Relaxed structures from a DFT study of Re on Mo's site in free-standing monolayer 2H-MoSe2

They can include metastable forms and reference structures, such as a clean host or a free molecule. Learned potentials proposed many of the starting structures, and made any amorphous part.

A slab (Mo35ReSe72, charge -1, net moment 2 μB), relaxed in HSE06:
108
Lattice="19.6876 0 0 -9.8438 17.05 0 0 0 19" pbc="T T F"
Se -1.632 4.779 7.817
Se 1.633 4.773 7.821
Se -3.279 7.592 7.849
Se 3.279 7.59 7.849
Se -4.918 10.419 7.85
Se -1.639 10.429 7.847
Se 1.639 10.429 7.848
Se 4.917 10.417 7.85
Se -6.554 13.249 7.85
Se -3.276 13.26 7.849
Se 0 13.265 7.849
Se 3.275 13.258 7.849
Se -8.18 16.073 7.843
Se -4.91 16.093 7.846
Se -1.638 16.103 7.85
Se 4.909 16.091 7.846
Se 8.173 16.062 7.835
Se -0.001 1.811 7.941
Se 3.272 1.886 7.86
Se 6.557 1.893 7.852
Se 9.845 1.893 7.851
Se 13.134 1.893 7.851
Se 16.423 1.883 7.863
Se 4.911 4.739 7.855
Se 8.2 4.731 7.852
Se 11.49 4.731 7.852
Se 14.78 4.737 7.855
Se 0.001 7.597 7.854
Se 6.56 7.573 7.851
Se 9.845 7.569 7.852
Se 13.13 7.573 7.851
Se 8.201 10.409 7.852
Se 11.488 10.41 7.852
Se 6.552 13.245 7.85
Se 9.844 13.24 7.852
Se 1.639 16.103 7.85
Mo 9.844 -0.001 9.5
Mo 4.92 2.843 9.5
Mo 8.203 2.837 9.5
Mo 11.488 2.837 9.5
Mo 14.771 2.841 9.5
Mo -1.663 2.947 9.5
Mo 1.67 2.935 9.5
Mo -3.265 5.704 9.5
Mo 0 5.703 9.5
Mo 3.267 5.703 9.5
Mo 6.559 5.681 9.5
Mo 9.845 5.676 9.5
Mo 13.132 5.681 9.5
Mo -4.92 8.529 9.5
Mo -1.642 8.543 9.5
Mo 1.643 8.543 9.5
Mo 4.92 8.528 9.5
Mo 8.202 8.516 9.5
Mo 11.488 8.516 9.5
Mo -6.557 11.358 9.5
Mo -3.277 11.369 9.5
Mo 0 11.374 9.5
Mo 3.277 11.368 9.5
Mo 6.556 11.355 9.5
Mo 9.844 11.351 9.5
Mo -4.913 14.203 9.5
Mo -1.638 14.21 9.5
Mo 1.638 14.209 9.5
Mo 4.91 14.2 9.5
Mo 8.192 14.181 9.5
Mo 11.495 14.185 9.5
Re 9.831 16.853 9.5
Mo -6.541 17.022 9.5
Mo -3.279 17.043 9.5
Mo 3.28 17.043 9.5
Mo 6.547 17.009 9.499
Se -0.001 1.811 11.059
Se 3.271 1.886 11.14
Se 6.557 1.893 11.148
Se 9.845 1.893 11.149
Se 13.135 1.893 11.148
Se 16.423 1.883 11.136
Se 4.911 4.739 11.145
Se 8.2 4.731 11.148
Se 11.49 4.731 11.148
Se 14.78 4.737 11.144
Se 0.001 7.597 11.146
Se 6.56 7.573 11.149
Se 9.845 7.569 11.148
Se 13.13 7.573 11.149
Se 8.201 10.409 11.149
Se 11.488 10.41 11.149
Se 6.552 13.245 11.15
Se 9.844 13.24 11.148
Se 1.639 16.103 11.15
Se -1.632 4.779 11.183
Se 1.633 4.773 11.179
Se -3.279 7.592 11.151
Se 3.279 7.59 11.151
Se -4.918 10.419 11.15
Se -1.639 10.429 11.153
Se 1.639 10.429 11.152
Se 4.917 10.417 11.151
Se -6.554 13.249 11.15
Se -3.276 13.26 11.151
Se 0 13.265 11.151
Se 3.275 13.259 11.151
Se -8.18 16.073 11.157
Se -4.91 16.093 11.155
Se -1.638 16.103 11.15
Se 4.91 16.091 11.153
Se 8.173 16.062 11.165

A slab (Mo35ReSe72, charge -1), relaxed in HSE06:
108
Lattice="19.6876 0 0 -9.8438 17.05 0 0 0 19" pbc="T T F"
Se -1.631 4.783 7.817
Se 1.633 4.777 7.821
Se -3.279 7.591 7.849
Se 3.279 7.59 7.849
Se -4.918 10.418 7.849
Se -1.64 10.43 7.847
Se 1.638 10.429 7.847
Se 4.917 10.415 7.849
Se -3.277 13.259 7.849
Se -0.001 13.265 7.849
Se 3.274 13.257 7.848
Se -8.187 16.07 7.844
Se -4.914 16.091 7.847
Se 4.912 16.088 7.847
Se 8.179 16.058 7.837
Se 0.001 1.814 7.939
Se 3.267 1.882 7.86
Se 6.554 1.892 7.852
Se 9.846 1.891 7.851
Se 13.138 1.89 7.852
Se 16.431 1.877 7.866
Se 4.91 4.736 7.855
Se 8.2 4.728 7.852
Se 11.492 4.727 7.852
Se 14.782 4.733 7.856
Se 0.001 7.6 7.853
Se 6.559 7.57 7.851
Se 9.845 7.566 7.852
Se 13.131 7.57 7.851
Se 8.201 10.405 7.851
Se 11.488 10.406 7.852
Se -6.556 13.247 7.85
Se 6.552 13.242 7.851
Se 9.844 13.234 7.851
Se -1.64 16.102 7.85
Se 1.639 16.101 7.851
Mo 4.917 2.841 9.5
Mo 8.202 2.835 9.5
Mo 11.49 2.834 9.5
Mo 14.775 2.837 9.5
Mo 1.666 2.939 9.5
Mo -1.656 2.951 9.5
Mo -3.265 5.704 9.5
Mo 0.001 5.707 9.5
Mo 3.268 5.703 9.5
Mo 6.559 5.678 9.5
Mo 9.846 5.672 9.5
Mo 13.133 5.677 9.5
Mo -4.92 8.528 9.5
Mo -1.643 8.544 9.5
Mo 1.643 8.543 9.5
Mo 4.92 8.526 9.5
Mo 8.202 8.513 9.5
Mo 11.488 8.513 9.5
Mo 9.844 11.346 9.5
Mo -6.558 11.356 9.5
Mo -3.278 11.369 9.5
Mo -0.001 11.374 9.5
Mo 3.277 11.367 9.5
Mo 6.557 11.352 9.5
Mo -4.914 14.201 9.5
Mo -1.639 14.209 9.5
Mo 1.638 14.207 9.5
Mo 4.909 14.198 9.5
Mo 8.193 14.178 9.5
Mo 11.492 14.184 9.5
Re 9.829 16.856 9.5
Mo -6.551 17.013 9.5
Mo -3.282 17.043 9.5
Mo 0 17.048 9.5
Mo 3.282 17.041 9.5
Mo 6.557 16.995 9.5
Se 0.001 1.814 11.06
Se 3.267 1.882 11.139
Se 6.554 1.892 11.148
Se 9.846 1.891 11.149
Se 13.138 1.89 11.148
Se 16.431 1.877 11.134
Se 4.91 4.736 11.144
Se 8.2 4.728 11.148
Se 11.491 4.728 11.148
Se 14.782 4.733 11.144
Se 0.001 7.6 11.147
Se 6.559 7.57 11.149
Se 9.845 7.566 11.148
Se 13.131 7.57 11.149
Se 8.201 10.405 11.149
Se 11.488 10.406 11.148
Se -6.556 13.247 11.15
Se 6.552 13.242 11.149
Se 9.844 13.234 11.149
Se -1.64 16.102 11.15
Se 1.639 16.101 11.15
Se -1.63 4.783 11.183
Se 1.633 4.777 11.179
Se -3.279 7.591 11.151
Se 3.279 7.59 11.151
Se -4.918 10.418 11.15
Se -1.64 10.43 11.153
Se 1.638 10.429 11.153
Se 4.917 10.415 11.15
Se -3.277 13.259 11.151
Se -0.001 13.265 11.151
Se 3.274 13.257 11.152
Se -8.187 16.07 11.156
Se -4.914 16.092 11.153
Se 4.912 16.088 11.154
Se 8.18 16.058 11.164

A slab (Mo35ReSe72, charge -2, net moment 1 μB), relaxed in r2SCAN+rVV10:
108
Lattice="19.822 0 0 -9.911 17.1663 0 0 0 19" pbc="T T F"
Se -8.175 16.161 7.748
Se 3.293 1.882 7.844
Se 6.601 1.896 7.844
Se 9.902 1.902 7.846
Se 16.475 1.931 7.838
Se 1.632 4.731 7.848
Se 4.943 4.749 7.849
Se -1.66 4.788 7.813
Se 8.25 4.765 7.848
Se 11.553 4.77 7.844
Se 14.856 4.785 7.85
Se -3.303 7.633 7.844
Se 3.302 7.614 7.849
Se 6.605 7.628 7.848
Se 9.907 7.633 7.848
Se 13.213 7.636 7.847
Se -4.944 10.485 7.841
Se -1.642 10.484 7.845
Se 1.659 10.483 7.843
Se 4.965 10.495 7.849
Se 8.267 10.506 7.849
Se 11.567 10.497 7.844
Se -3.287 13.339 7.842
Se 0.008 13.342 7.845
Se 6.628 13.382 7.847
Se 9.925 13.369 7.844
Se -1.644 16.201 7.841
Se 1.646 16.206 7.844
Se 4.933 16.205 7.813
Se -0.059 1.823 7.922
Se 13.194 1.904 7.85
Se 0.003 7.617 7.851
Se -6.589 13.338 7.851
Se 3.313 13.351 7.851
Se -4.937 16.198 7.851
Se 8.298 16.301 7.922
Mo 16.399 0.045 9.5
Mo 1.643 2.827 9.5
Mo 4.947 2.838 9.5
Mo 8.25 2.854 9.5
Mo 11.545 2.866 9.5
Mo 14.839 2.876 9.5
Mo 18.072 2.938 9.5
Mo -3.288 5.732 9.5
Mo -0.02 5.702 9.5
Mo 3.292 5.698 9.5
Mo 6.595 5.715 9.5
Mo 9.906 5.721 9.5
Mo 13.199 5.73 9.5
Mo -4.952 8.589 9.5
Mo -1.65 8.581 9.5
Mo 1.654 8.58 9.5
Mo 4.956 8.579 9.5
Mo 8.257 8.593 9.5
Mo 11.562 8.59 9.5
Mo -6.59 11.429 9.5
Mo -3.296 11.436 9.5
Mo 0.011 11.435 9.5
Mo 3.305 11.44 9.5
Mo 6.619 11.461 9.5
Mo 9.924 11.459 9.5
Mo -8.225 14.341 9.5
Mo -4.931 14.288 9.5
Mo -1.643 14.298 9.5
Mo 1.652 14.301 9.5
Mo 4.962 14.327 9.5
Mo 8.28 14.324 9.5
Re -9.665 17.02 9.5
Mo -6.624 17.114 9.5
Mo 3.301 17.143 9.5
Mo -3.285 17.154 9.5
Mo -0.006 17.157 9.5
Se -0.059 1.824 11.078
Se 13.194 1.904 11.149
Se 0.003 7.617 11.149
Se -6.589 13.338 11.149
Se 3.313 13.351 11.148
Se -4.937 16.198 11.149
Se 8.298 16.301 11.078
Se 3.292 1.882 11.156
Se 6.601 1.896 11.156
Se 9.902 1.902 11.154
Se 16.475 1.931 11.161
Se 1.632 4.731 11.152
Se 4.943 4.749 11.151
Se -1.66 4.787 11.186
Se 8.251 4.765 11.152
Se 11.554 4.77 11.156
Se 14.856 4.784 11.15
Se -3.303 7.633 11.156
Se 3.302 7.614 11.151
Se 6.605 7.628 11.152
Se 9.907 7.633 11.152
Se 13.213 7.636 11.153
Se -4.944 10.485 11.159
Se -1.642 10.484 11.155
Se 1.659 10.483 11.156
Se 4.965 10.495 11.151
Se 8.267 10.506 11.151
Se 11.567 10.497 11.156
Se -3.287 13.339 11.158
Se 0.008 13.342 11.155
Se 6.628 13.382 11.153
Se 9.925 13.369 11.156
Se -1.644 16.201 11.159
Se 1.646 16.206 11.155
Se 4.932 16.206 11.186
Se -8.175 16.161 11.252

A slab (Mo35ReSe72, charge -2, net moment 1 μB), relaxed in r2SCAN+rVV10:
108
Lattice="19.822 0 0 -9.911 17.1663 0 0 0 19" pbc="T T F"
Se -0.003 2.006 7.748
Se 3.275 1.91 7.845
Se 6.584 1.906 7.849
Se 9.908 1.905 7.848
Se 13.231 1.906 7.849
Se 16.54 1.91 7.845
Se 4.942 4.768 7.844
Se 8.252 4.762 7.848
Se 11.564 4.762 7.848
Se 14.874 4.768 7.844
Se -3.303 7.642 7.841
Se -0.003 7.649 7.842
Se 3.297 7.641 7.841
Se 6.597 7.623 7.847
Se 9.908 7.619 7.844
Se 13.218 7.623 7.847
Se -4.953 10.488 7.844
Se -1.653 10.502 7.845
Se 1.647 10.502 7.845
Se 4.947 10.488 7.844
Se -6.596 13.334 7.814
Se 6.59 13.335 7.814
Se 9.908 13.3 7.838
Se -0.003 13.361 7.844
Se -4.999 16.214 7.848
Se -1.667 16.218 7.849
Se 1.66 16.218 7.849
Se 4.992 16.215 7.847
Se -1.654 4.791 7.851
Se 1.648 4.791 7.851
Se 8.245 10.472 7.85
Se 11.571 10.472 7.85
Se -3.314 13.36 7.851
Se 3.307 13.36 7.851
Se -8.363 16.202 7.923
Se 8.356 16.202 7.923
Mo 3.27 0.008 9.5
Mo 6.58 0.001 9.5
Mo 9.908 0.002 9.5
Mo 13.235 0.001 9.5
Mo 16.545 0.009 9.5
Re -0.003 0.287 9.5
Mo -1.604 2.873 9.5
Mo 1.597 2.873 9.5
Mo 4.931 2.865 9.5
Mo 8.246 2.853 9.5
Mo 11.569 2.853 9.5
Mo 14.885 2.865 9.5
Mo -3.308 5.744 9.5
Mo 3.301 5.744 9.5
Mo 6.596 5.716 9.5
Mo 9.907 5.717 9.5
Mo 13.22 5.716 9.5
Mo -0.003 5.752 9.5
Mo -4.95 8.582 9.5
Mo -1.656 8.594 9.5
Mo 1.649 8.594 9.5
Mo 4.943 8.582 9.5
Mo 8.254 8.564 9.5
Mo 11.561 8.564 9.5
Mo -3.306 11.446 9.5
Mo 3.299 11.446 9.5
Mo 9.908 11.412 9.5
Mo -6.592 11.453 9.5
Mo -0.003 11.458 9.5
Mo 6.586 11.453 9.5
Mo 8.239 14.179 9.5
Mo 11.577 14.179 9.5
Mo -4.984 14.298 9.5
Mo -1.655 14.308 9.5
Mo 1.648 14.308 9.5
Mo 4.977 14.299 9.5
Se -1.654 4.791 11.149
Se 1.648 4.791 11.149
Se 8.245 10.472 11.15
Se 11.571 10.472 11.15
Se -3.314 13.36 11.149
Se 3.307 13.36 11.149
Se -8.363 16.202 11.077
Se 8.356 16.202 11.077
Se 3.275 1.91 11.155
Se 6.584 1.906 11.151
Se 9.908 1.905 11.152
Se 13.231 1.906 11.151
Se 16.54 1.91 11.155
Se 4.942 4.768 11.156
Se 8.252 4.762 11.152
Se 11.564 4.762 11.152
Se 14.874 4.768 11.156
Se -3.303 7.642 11.159
Se -0.003 7.649 11.158
Se 3.297 7.641 11.159
Se 6.597 7.623 11.153
Se 9.908 7.619 11.156
Se 13.218 7.623 11.153
Se -4.953 10.488 11.156
Se -1.653 10.502 11.155
Se 1.647 10.502 11.155
Se 4.947 10.488 11.156
Se -6.596 13.334 11.186
Se 6.59 13.335 11.186
Se 9.908 13.3 11.162
Se -0.003 13.361 11.156
Se -4.999 16.214 11.152
Se -1.667 16.218 11.151
Se 1.66 16.218 11.151
Se 4.992 16.215 11.153
Se -0.003 2.006 11.252

A slab (Mo35ReSe72, charge +1), relaxed in HSE06:
108
Lattice="19.6876 0 0 -9.8438 17.05 0 0 0 19" pbc="T T F"
Se 3.285 1.896 7.844
Se 6.563 1.895 7.848
Se 9.843 1.894 7.85
Se 13.122 1.895 7.85
Se 16.399 1.896 7.846
Se -1.643 4.73 7.848
Se 1.639 4.73 7.848
Se 4.923 4.735 7.847
Se 8.203 4.735 7.848
Se 11.482 4.735 7.849
Se 14.761 4.735 7.849
Se -3.285 7.574 7.85
Se -0.002 7.574 7.849
Se 3.281 7.575 7.849
Se 6.562 7.576 7.848
Se 9.842 7.576 7.849
Se 13.122 7.576 7.849
Se 8.202 10.416 7.849
Se 11.482 10.416 7.849
Se -6.568 13.262 7.85
Se 9.842 13.255 7.847
Se -4.927 16.104 7.849
Se -0.002 1.878 7.859
Se -4.927 10.419 7.851
Se -1.643 10.418 7.85
Se 1.64 10.418 7.851
Se 4.923 10.419 7.851
Se -3.285 13.262 7.851
Se -0.001 13.262 7.852
Se 3.282 13.262 7.852
Se 6.564 13.263 7.851
Se -8.218 16.109 7.86
Se -1.643 16.104 7.851
Se 1.641 16.104 7.852
Se 4.924 16.104 7.852
Se 8.214 16.109 7.86
Mo 3.272 0.003 9.5
Mo 6.556 0.002 9.5
Mo 9.842 0.002 9.502
Mo 13.129 0.002 9.502
Mo 16.413 0.003 9.502
Re 19.685 -0.001 9.5
Mo 1.639 2.832 9.499
Mo 4.921 2.841 9.499
Mo 8.202 2.842 9.5
Mo 11.483 2.841 9.501
Mo 14.763 2.841 9.501
Mo 18.045 2.832 9.5
Mo -0.002 5.676 9.499
Mo 3.28 5.676 9.498
Mo 6.562 5.682 9.499
Mo 9.842 5.682 9.5
Mo 13.123 5.682 9.501
Mo 16.405 5.676 9.5
Mo -1.643 8.521 9.499
Mo 1.64 8.521 9.499
Mo 4.923 8.522 9.5
Mo 8.202 8.523 9.5
Mo 11.482 8.523 9.501
Mo 14.762 8.522 9.5
Mo -3.286 11.366 9.5
Mo -0.002 11.365 9.501
Mo 3.282 11.367 9.501
Mo 6.566 11.368 9.501
Mo 9.842 11.365 9.501
Mo 13.118 11.369 9.501
Mo -4.929 14.21 9.501
Mo -1.644 14.209 9.501
Mo 1.641 14.209 9.502
Mo 4.926 14.21 9.502
Mo 8.209 14.212 9.502
Mo 11.476 14.212 9.501
Se -0.001 1.879 11.14
Se 1.639 4.731 11.149
Se -3.284 7.574 11.149
Se -0.002 7.574 11.149
Se 3.281 7.574 11.149
Se -8.218 16.11 11.141
Se 8.215 16.11 11.142
Se 3.284 1.897 11.154
Se 6.562 1.896 11.152
Se 9.842 1.895 11.153
Se 13.122 1.896 11.154
Se 16.4 1.897 11.155
Se -1.642 4.731 11.15
Se 4.922 4.735 11.151
Se 8.202 4.736 11.152
Se 11.482 4.736 11.152
Se 14.762 4.736 11.152
Se 6.562 7.576 11.151
Se 9.842 7.576 11.152
Se 13.122 7.576 11.152
Se -4.926 10.418 11.15
Se -1.644 10.417 11.15
Se 1.64 10.417 11.15
Se 4.923 10.418 11.151
Se 8.202 10.416 11.153
Se 11.482 10.416 11.152
Se -6.568 13.262 11.152
Se -3.286 13.261 11.151
Se -0.002 13.261 11.151
Se 3.282 13.261 11.152
Se 6.565 13.262 11.153
Se 9.843 13.255 11.156
Se -4.928 16.104 11.151
Se -1.644 16.104 11.151
Se 1.64 16.104 11.152
Se 4.924 16.104 11.153

A slab (Mo35ReSe72, net moment 1 μB), relaxed in HSE06:
108
Lattice="19.6876 0 0 -9.8438 17.05 0 0 0 19" pbc="T T F"
Se 3.278 1.884 7.85
Se 6.561 1.891 7.848
Se 16.373 1.913 7.843
Se -1.649 4.747 7.836
Se 1.629 4.714 7.85
Se 8.197 4.736 7.85
Se -3.282 7.581 7.849
Se 6.561 7.578 7.849
Se -4.915 10.415 7.849
Se 1.646 10.416 7.85
Se 11.487 10.42 7.848
Se -6.545 13.247 7.85
Se -3.269 13.254 7.848
Se -8.147 16.069 7.815
Se -4.903 16.094 7.85
Se -1.634 16.098 7.849
Se 1.639 16.102 7.85
Se 4.91 16.105 7.839
Se -0.033 1.843 7.897
Se 9.837 1.894 7.85
Se 13.109 1.897 7.853
Se 4.916 4.729 7.851
Se 11.477 4.74 7.85
Se 14.755 4.749 7.852
Se 0.001 7.571 7.854
Se 3.28 7.57 7.851
Se 9.84 7.581 7.85
Se 13.121 7.582 7.85
Se -1.634 10.415 7.85
Se 4.928 10.423 7.852
Se 8.206 10.426 7.852
Se 0.007 13.257 7.85
Se 3.288 13.263 7.854
Se 6.575 13.279 7.851
Se 9.852 13.266 7.851
Se 8.229 16.152 7.895
Mo 9.843 -0.002 9.501
Mo 16.346 0.04 9.502
Mo 1.637 2.824 9.5
Mo 4.92 2.83 9.499
Mo 8.197 2.841 9.5
Mo 11.472 2.845 9.501
Mo 14.743 2.855 9.502
Mo 17.98 2.878 9.501
Mo -3.281 5.692 9.501
Mo -0.007 5.67 9.5
Mo 3.271 5.671 9.499
Mo 6.557 5.683 9.499
Mo 9.837 5.686 9.5
Mo 13.115 5.691 9.501
Mo -4.921 8.526 9.501
Mo -1.64 8.523 9.501
Mo 1.644 8.521 9.5
Mo 4.923 8.523 9.499
Mo 8.2 8.528 9.5
Mo 11.481 8.529 9.5
Mo -6.556 11.359 9.5
Mo -3.274 11.363 9.5
Mo 0.007 11.363 9.5
Mo 3.286 11.366 9.5
Mo 6.568 11.379 9.5
Mo 9.852 11.371 9.5
Mo -8.177 14.208 9.5
Mo -4.906 14.199 9.5
Mo -1.634 14.204 9.5
Mo 1.643 14.209 9.501
Mo 4.93 14.219 9.501
Mo 8.217 14.218 9.501
Re -9.705 16.964 9.501
Mo -6.552 17.027 9.499
Mo -3.272 17.047 9.499
Mo 3.275 17.045 9.502
Se -0.032 1.843 11.104
Se 3.278 1.884 11.149
Se 1.63 4.714 11.15
Se 4.916 4.729 11.147
Se 8.197 4.737 11.149
Se 0.002 7.571 11.147
Se 3.281 7.569 11.148
Se 6.56 7.577 11.15
Se 9.839 7.581 11.15
Se 4.928 10.422 11.148
Se 8.206 10.425 11.148
Se 3.288 13.262 11.148
Se 9.852 13.266 11.15
Se -4.903 16.094 11.149
Se 8.23 16.152 11.107
Se 6.561 1.891 11.151
Se 9.836 1.895 11.151
Se 13.108 1.897 11.15
Se 16.373 1.913 11.16
Se -1.649 4.747 11.165
Se 11.476 4.74 11.151
Se 14.755 4.75 11.15
Se -3.282 7.581 11.152
Se 13.121 7.583 11.151
Se -4.915 10.416 11.151
Se -1.634 10.416 11.151
Se 1.646 10.416 11.151
Se 11.487 10.42 11.152
Se -6.545 13.247 11.15
Se -3.269 13.254 11.152
Se 0.007 13.257 11.151
Se 6.576 13.278 11.151
Se -8.146 16.069 11.185
Se -1.635 16.098 11.151
Se 1.638 16.102 11.152
Se 4.91 16.104 11.164

A slab (Mo35ReSe72, net moment 1 μB), relaxed in HSE06:
108
Lattice="19.6876 0 0 -9.8438 17.05 0 0 0 19" pbc="T T F"
Se 6.56 1.893 7.849
Se 9.836 1.896 7.85
Se 16.373 1.914 7.841
Se -1.649 4.748 7.837
Se 11.476 4.741 7.85
Se -3.283 7.582 7.849
Se -4.916 10.417 7.849
Se -1.635 10.416 7.85
Se 1.645 10.416 7.849
Se 11.486 10.422 7.848
Se -3.271 13.255 7.848
Se 0.005 13.258 7.849
Se 6.575 13.28 7.848
Se 9.851 13.268 7.849
Se -8.147 16.071 7.815
Se -1.636 16.1 7.849
Se 1.636 16.103 7.847
Se 4.909 16.105 7.835
Se -0.031 1.846 7.896
Se 3.278 1.886 7.852
Se 13.108 1.898 7.85
Se 1.63 4.716 7.851
Se 4.916 4.731 7.854
Se 8.197 4.738 7.851
Se 14.754 4.75 7.851
Se 0.001 7.572 7.854
Se 3.28 7.571 7.853
Se 6.56 7.579 7.85
Se 9.839 7.582 7.851
Se 13.12 7.584 7.85
Se 4.927 10.423 7.851
Se 8.205 10.427 7.851
Se -6.546 13.249 7.85
Se 3.287 13.263 7.852
Se -4.904 16.095 7.851
Se 8.23 16.154 7.894
Mo 6.57 -0.002 9.501
Mo 9.842 0 9.499
Mo 16.343 0.04 9.498
Mo 1.637 2.826 9.501
Mo 4.919 2.833 9.502
Mo 8.196 2.842 9.501
Mo 11.471 2.846 9.5
Mo 14.742 2.855 9.499
Mo 17.98 2.878 9.5
Mo -3.282 5.693 9.5
Mo -0.007 5.672 9.501
Mo 3.272 5.672 9.502
Mo 6.557 5.684 9.501
Mo 9.837 5.687 9.501
Mo 13.115 5.693 9.5
Mo -4.922 8.527 9.501
Mo -1.641 8.524 9.501
Mo 1.643 8.523 9.501
Mo 4.922 8.525 9.5
Mo 8.2 8.529 9.5
Mo 11.481 8.531 9.5
Mo -6.557 11.361 9.5
Mo -3.275 11.364 9.5
Mo 0.005 11.364 9.5
Mo 3.285 11.366 9.499
Mo 6.567 11.38 9.499
Mo 9.851 11.373 9.499
Mo -8.179 14.21 9.5
Mo -4.908 14.2 9.5
Mo -1.635 14.205 9.5
Mo 1.642 14.21 9.499
Mo 4.929 14.22 9.498
Mo 8.216 14.219 9.498
Re -9.705 16.969 9.5
Mo -6.552 17.029 9.501
Mo 3.274 17.046 9.498
Se -0.033 1.845 11.104
Se 13.108 1.897 11.148
Se 4.916 4.731 11.149
Se 14.754 4.749 11.149
Se 0.001 7.572 11.148
Se 3.28 7.572 11.149
Se 4.927 10.425 11.148
Se 8.205 10.428 11.147
Se 0.006 13.259 11.15
Se 3.287 13.264 11.145
Se 6.574 13.28 11.148
Se 9.85 13.268 11.149
Se 8.229 16.154 11.103
Se 3.278 1.885 11.151
Se 6.561 1.892 11.153
Se 9.837 1.895 11.15
Se 16.372 1.913 11.157
Se -1.65 4.747 11.164
Se 1.63 4.716 11.152
Se 8.197 4.738 11.151
Se 11.476 4.741 11.15
Se -3.283 7.582 11.152
Se 6.56 7.58 11.151
Se 9.839 7.582 11.15
Se 13.12 7.584 11.151
Se -4.916 10.417 11.152
Se -1.635 10.417 11.151
Se 1.645 10.418 11.15
Se 11.485 10.422 11.152
Se -6.547 13.249 11.15
Se -3.27 13.255 11.152
Se -8.149 16.07 11.185
Se -4.904 16.095 11.151
Se -1.635 16.099 11.151
Se 1.637 16.102 11.15
Se 4.909 16.105 11.161

A slab (Mo35ReSe72, charge +1), relaxed in rev-vdW-DF2:
108
Lattice="19.8217 0 0 -9.9108 17.1661 0 0 0 19" pbc="T T F"
Se 0 1.891 7.837
Se 3.309 1.911 7.821
Se 6.61 1.909 7.824
Se 9.911 1.909 7.825
Se 13.212 1.91 7.827
Se 16.512 1.91 7.824
Se -1.653 4.763 7.827
Se 1.651 4.764 7.826
Se 4.958 4.77 7.824
Se 8.26 4.769 7.825
Se 11.561 4.769 7.826
Se 14.863 4.769 7.826
Se -3.305 7.626 7.827
Se 0 7.626 7.827
Se 3.305 7.627 7.827
Se 6.609 7.629 7.825
Se 9.91 7.628 7.825
Se 13.212 7.629 7.825
Se -4.959 10.49 7.827
Se -1.653 10.49 7.827
Se 1.654 10.49 7.828
Se 4.959 10.491 7.828
Se 8.26 10.488 7.826
Se 11.561 10.487 7.825
Se 9.911 13.345 7.823
Se -6.612 13.353 7.826
Se -3.306 13.353 7.827
Se 0.001 13.353 7.828
Se 3.308 13.354 7.829
Se 6.612 13.355 7.828
Se -8.273 16.22 7.837
Se -4.959 16.214 7.825
Se -1.653 16.215 7.827
Se 1.654 16.216 7.829
Se 4.961 16.216 7.829
Se 8.272 16.221 7.84
Re 0 0.001 9.5
Mo 3.298 0.006 9.498
Mo 6.602 0.004 9.499
Mo 9.911 0.004 9.5
Mo 13.221 0.004 9.502
Mo 16.525 0.007 9.503
Mo 1.654 2.852 9.499
Mo 4.957 2.863 9.498
Mo 8.26 2.862 9.499
Mo 11.562 2.862 9.5
Mo 14.864 2.863 9.501
Mo 18.169 2.851 9.5
Mo 0 5.715 9.5
Mo 3.304 5.715 9.499
Mo 6.608 5.722 9.499
Mo 9.91 5.722 9.499
Mo 13.213 5.722 9.5
Mo 16.516 5.715 9.5
Mo -1.653 8.58 9.499
Mo 1.652 8.58 9.5
Mo 4.958 8.582 9.5
Mo 8.26 8.582 9.5
Mo 11.561 8.582 9.5
Mo 14.863 8.582 9.499
Mo -3.307 11.444 9.499
Mo 0 11.444 9.5
Mo 3.308 11.445 9.501
Mo 6.614 11.447 9.501
Mo 9.911 11.443 9.5
Mo 13.208 11.446 9.5
Mo -4.962 14.309 9.499
Mo -1.654 14.308 9.5
Mo 1.655 14.308 9.501
Mo 4.963 14.31 9.502
Mo 8.27 14.308 9.502
Mo 11.554 14.307 9.5
Se 0.001 1.892 11.162
Se 3.31 1.911 11.176
Se 6.609 1.91 11.173
Se 9.91 1.909 11.174
Se 13.212 1.911 11.175
Se 16.512 1.912 11.178
Se -1.652 4.763 11.173
Se 1.652 4.763 11.172
Se 4.958 4.769 11.173
Se 8.26 4.769 11.173
Se 11.561 4.769 11.174
Se 14.863 4.77 11.175
Se -3.306 7.627 11.172
Se 0 7.626 11.172
Se 3.305 7.626 11.172
Se 6.609 7.628 11.174
Se 9.911 7.628 11.174
Se 13.213 7.629 11.174
Se -4.959 10.49 11.172
Se -1.653 10.49 11.172
Se 1.653 10.49 11.172
Se 4.959 10.49 11.173
Se 8.26 10.487 11.175
Se 11.562 10.487 11.174
Se 9.912 13.345 11.179
Se -6.611 13.354 11.173
Se -3.306 13.353 11.171
Se 0 13.353 11.172
Se 3.307 13.353 11.173
Se 6.613 13.354 11.175
Se -8.271 16.221 11.161
Se -4.96 16.215 11.173
Se -1.654 16.215 11.172
Se 1.653 16.216 11.173
Se 4.96 16.216 11.176
Se 8.275 16.221 11.163
